Hexagonal Zr3Ti3Zn2Si from first principles

Zr3Ti3Zn2Si was modelled from Zr3Ti3Sn2Si (P-62m; itself a constructed crystal) by replacing Sn by Zn.

Method
Our DFT code relaxed the cell in r2SCAN, with our DFT code's soft PAW datasets, plane waves to 500 eV, Gaussian smearing of 0.1 eV. A copy was also relaxed with the hybrid HSE06 (our DFT code) and PBEsol (our DFT code).

Computing times, on virtual CPUs of a shared AMD EPYC server
Method | k-points | One run
r2SCAN (our DFT code) | 5×5×8 | 61 s on 1 CPU
PBEsol (our DFT code) | 5×5×8 | 34 s on 1 CPU
r2SCAN+SOC (our DFT code) | 5×5×8 | 1.9 min on 1 CPU
mBEEF (VASP) | 5×5×8 | not given
HSE06 (our DFT code) | 5×5×8 | 96 s on 4 CPUs
HISS (our DFT code) | 5×5×8 | 1.9 min on 4 CPUs
PBEsol+DMFT (w2dynamics) | 12×6×6 | not given
One run is the wall time to compute the 9-atom cell from scratch, at fixed geometry with those k-points, plus any analysis of its bands, orbitals and charges, which differs between methods. DMFT's k-points and times are for primitive cells, which can have fewer atoms, and one run covers its bands and all the iterations of its loop.

HSE06 tends to make a metal's bands too wide and its moments too large, so a GGA is often nearer to measurement. The density of states is a broadened average over interpolated bands, and can be 20% or more from the value at the Fermi level itself.

Structure
The crystal is hexagonal (P-62m). Its primitive cell in fractional coordinates:
a, b, c = 7.334, 7.334, 3.504 Å; α, β, γ = 90°, 90°, 120°
Si 0 0 0
Ti 0.7422 0 0.5
Ti 0.2578 0.2578 0.5
Ti 0 0.7422 0.5
Zr 0.3943 0 0
Zr 0.6057 0.6057 0
Zr 0 0.3943 0
Zn 0.3333 0.6667 0.5
Zn 0.6667 0.3333 0.5

Properties
Formation energy (eV/atom): r2SCAN gives −0.376, HSE06 gives −0.347, PBEsol gives −0.361
Volume per atom (Å³): r2SCAN gives 18.14, HSE06 gives 18.17, PBEsol gives 17.61
Bulk modulus (GPa): PBEsol gives 122
Density of states at E_F (states/eV per atom): r2SCAN gives 1.28, HSE06 gives 0.82, PBEsol gives 1.48
Shear modulus (GPa): PBEsol gives 42
Debye temperature from elasticity (K): PBEsol gives 339

It has no band gap in r2SCAN, and the states at the Fermi level are mainly Ti d and Zr d. It has none in HSE06 or HISS either. Dynamical mean-field theory (PBEsol+DMFT in w2dynamics; U = 3.7 eV and J = 0.57 eV on Ti d) describes the paramagnet at 600 K. Such results depend on U and J. The paramagnet is a Fermi liquid. It has a mass enhancement of 1.1 and no large unscreened d moment.

Stability
At 0 K, r2SCAN finds an imaginary vibration in a supercell of 144 atoms, which may only come from too few k-points, though PBEsol finds no imaginary vibration in a supercell of 144 atoms.